Relaxed surfaces of Cd3BeS4 (I-42m)

Miller indices refer to the conventional cell with roughly a = 5.7 Å, c = 11.2 Å. A slab's termination, or an adsorbate's site, needn't be the most stable one. Unless it was free, the lattice is the bulk crystal's, which may come from another functional.

A (102) slab (6 Be, 18 Cd and 24 S atoms), relaxed in r2SCAN:
48
Lattice="5.6339 0 0 0 15.8302 0 0 0 24.7383" pbc="T T F"
S 4.196 7.916 7.098
S 4.101 12.168 7.29
S 4.009 15.526 7.31
S 4.554 3.87 7.508
Cd 3.097 9.992 7.816
Cd 3.11 1.918 7.863
Cd 3.101 5.834 7.858
Be 3.121 13.821 7.927
Cd 5.515 7.866 9.246
S 1.554 13.825 9.238
Be 5.573 3.892 9.329
Cd 5.574 11.847 9.322
Cd 5.585 15.785 9.25
S 1.188 2.152 9.432
S 1.148 5.665 9.422
S 1.451 9.821 9.682
S 4.312 3.904 11.106
S 3.979 8.068 11.311
Cd 2.72 5.868 11.435
Be 2.738 9.808 11.415
S 3.971 11.559 11.352
Cd 2.756 1.875 11.462
Cd 2.773 13.793 11.477
S 4.387 15.736 11.55
S 1.57 9.804 13.189
Cd 5.537 3.842 13.304
Cd 5.573 7.835 13.277
Cd 5.59 11.746 13.261
Be 5.555 15.732 13.323
S 1.162 1.642 13.427
S 1.154 13.981 13.387
S 1.495 5.806 13.632
S 4.268 15.719 15.057
S 3.965 4.044 15.316
S 4.005 7.557 15.306
Be 2.756 5.817 15.409
Cd 2.757 13.692 15.416
Cd 2.698 1.843 15.492
Cd 2.768 9.755 15.488
S 4.371 11.715 15.5
Be 0.304 11.719 16.811
Cd 0.284 3.875 16.88
Cd 0.293 7.791 16.876
Cd 0.28 15.548 16.922
S 1.737 5.839 17.231
S 1.192 10.013 17.428
S 1.284 13.372 17.448
S 1.379 1.794 17.64

A (110) slab (3 Be, 9 Cd and 12 S atoms), relaxed in r2SCAN with the first 8 atoms held:
24
Lattice="6.8395 0 0 -2.1986 6.4765 0 0 0 24.59" pbc="T T F"
S 5.833 0.721 11.174
Cd 3.42 0 11.424
Cd -1.099 3.238 11.424
S 1.314 3.959 11.675
Cd 0 0 13.416
S 2.312 1.102 13.416
Be 2.32 3.238 13.416
S 4.341 3.933 13.416
S 1.383 3.91 7.113
S 5.951 0.636 7.589
Cd -0.794 3.072 7.835
Cd 1.477 6.241 7.835
Be 6.824 0.011 9.374
S 2.019 0.709 9.426
Cd 2.297 3.255 9.389
S 4.619 4.336 9.426
S 1.272 3.99 15.099
Cd 3.361 0.007 15.502
Cd 5.715 3.291 15.502
S 5.798 0.746 15.645
Be -1.945 6.295 16.937
Cd 2.599 3.039 17.019
S 2.013 0.668 17.534
S 4.656 4.355 17.534
